Relaxed surfaces of TiMo3C3 (Pmma)

Miller indices refer to the conventional cell with roughly a = 4.3 Å, b = 4.3 Å, c = 8.6 Å. A slab's termination, or an adsorbate's site, needn't be the most stable one. Unless it was free, the lattice is the bulk crystal's, which may come from another functional.

A (001) slab (6 C, 6 Mo and 2 Ti atoms), relaxed in RPBE:
14
Lattice="4.3276 0 0 0 4.3303 0 0 0 21.1545" pbc="T T F"
C 0 1.083 7.323
C 2.164 3.248 7.418
Ti 0 3.248 7.464
Mo 2.164 1.083 7.589
C 0 3.248 9.485
Mo 2.164 3.248 9.521
Mo 0 1.083 9.56
Mo 2.164 1.083 11.633
Mo 0 3.248 11.594
C 0 1.083 11.669
Mo 2.164 3.248 13.565
Ti 0 1.083 13.691
C 2.164 1.083 13.736
C 0 3.248 13.832

A (001) slab with H added as an adsorbate (12 C, 1 H, 12 Mo and 4 Ti atoms), relaxed in RPBE with the first 14 atoms held:
29
Lattice="4.3276 4.3303 0 -4.3276 4.3303 0 0 0 21.1545" pbc="T T F"
C 0 1.083 6.073
C 0 5.413 6.073
C -2.164 3.248 6.168
Ti 0 3.248 6.214
C 2.164 3.248 6.168
Ti 0 7.578 6.214
Mo -2.164 5.413 6.339
Mo 2.164 5.413 6.339
C 0 3.248 8.235
C 0 7.578 8.235
Mo 0 1.083 8.31
Mo -2.164 3.248 8.271
Mo 2.164 3.248 8.271
Mo 0 5.413 8.31
Mo -0.063 3.248 10.34
Mo 0.063 7.578 10.34
C 0 1.083 10.413
Mo -2.164 5.365 10.378
C 0 5.413 10.413
Mo 2.164 5.46 10.378
Mo -2.164 3.248 12.341
Ti 0 1.083 12.444
Mo 2.164 3.248 12.406
Ti 0 5.413 12.444
C -0.006 3.248 12.55
C -2.164 5.404 12.483
C 2.164 5.422 12.483
C 0.006 7.578 12.55
H 2.164 3.248 14.124

A (001) slab with H added as an adsorbate (12 C, 1 H, 12 Mo and 4 Ti atoms), relaxed in RPBE with the first 14 atoms held:
29
Lattice="4.3276 4.3303 0 -4.3276 4.3303 0 0 0 21.1545" pbc="T T F"
C 0 1.083 6.073
C 0 5.413 6.073
C -2.164 3.248 6.168
Ti 0 3.248 6.214
C 2.164 3.248 6.168
Ti 0 7.578 6.214
Mo -2.164 5.413 6.339
Mo 2.164 5.413 6.339
C 0 3.248 8.235
C 0 7.578 8.235
Mo 0 1.083 8.31
Mo -2.164 3.248 8.271
Mo 2.164 3.248 8.271
Mo 0 5.413 8.31
Mo 0 3.245 10.308
Mo 0 7.58 10.348
C 0 1.092 10.417
Mo -2.162 5.414 10.375
C 0 5.402 10.417
Mo 2.162 5.414 10.375
Mo -2.229 3.252 12.29
Mo 2.229 3.252 12.29
Ti 0 1.077 12.419
Ti 0 5.414 12.423
C -2.165 5.415 12.482
C 2.165 5.415 12.482
C 0 7.58 12.614
C 0 3.252 12.761
H 0 3.114 13.878

A (001) slab with OH added as an adsorbate (12 C, 1 H, 12 Mo, 1 O and 4 Ti atoms), relaxed in RPBE with the first 14 atoms held:
30
Lattice="4.3276 4.3303 0 -4.3276 4.3303 0 0 0 21.1545" pbc="T T F"
C 0 1.083 6.073
C 0 5.413 6.073
C -2.164 3.248 6.168
Ti 0 3.248 6.214
C 2.164 3.248 6.168
Ti 0 7.578 6.214
Mo -2.164 5.413 6.339
Mo 2.164 5.413 6.339
C 0 3.248 8.235
C 0 7.578 8.235
Mo 0 1.083 8.31
Mo -2.164 3.248 8.271
Mo 2.164 3.248 8.271
Mo 0 5.413 8.31
Mo 0 3.192 10.359
Mo -2.169 5.413 10.382
C 0 5.412 10.401
Mo 2.169 5.413 10.382
Mo 0 7.635 10.351
C 0 1.082 10.453
Mo -2.168 3.248 12.301
Mo 2.168 3.248 12.301
Ti 0 5.411 12.423
C -2.151 5.412 12.461
C 2.151 5.412 12.461
C 0 7.565 12.548
C 0 3.261 12.556
Ti 0 1.084 12.791
O 0 1.085 14.661
H 0 1.878 15.217

A (001) slab with OH added as an adsorbate (12 C, 1 H, 12 Mo, 1 O and 4 Ti atoms), relaxed in RPBE with the first 14 atoms held:
30
Lattice="4.3276 4.3303 0 -4.3276 4.3303 0 0 0 21.1545" pbc="T T F"
C 0 1.083 6.073
C 0 5.413 6.073
C -2.164 3.248 6.168
Ti 0 3.248 6.214
C 2.164 3.248 6.168
Ti 0 7.578 6.214
Mo -2.164 5.413 6.339
Mo 2.164 5.413 6.339
C 0 3.248 8.235
C 0 7.578 8.235
Mo 0 1.083 8.31
Mo -2.164 3.248 8.271
Mo 2.164 3.248 8.271
Mo 0 5.413 8.31
Mo -0.073 3.248 10.346
Mo 0.078 7.578 10.338
C -0.003 1.082 10.406
Mo -2.166 5.339 10.353
C -0.003 5.413 10.406
Mo 2.162 5.486 10.353
Mo -2.164 3.248 12.322
Ti -0.004 1.078 12.428
Ti -0.004 5.418 12.428
C -2.168 5.402 12.458
C 2.16 5.424 12.458
C -0.01 3.248 12.57
Mo 2.156 3.248 12.611
C 0.005 7.578 12.553
O 2.224 3.248 14.595
H 1.341 3.248 15.001
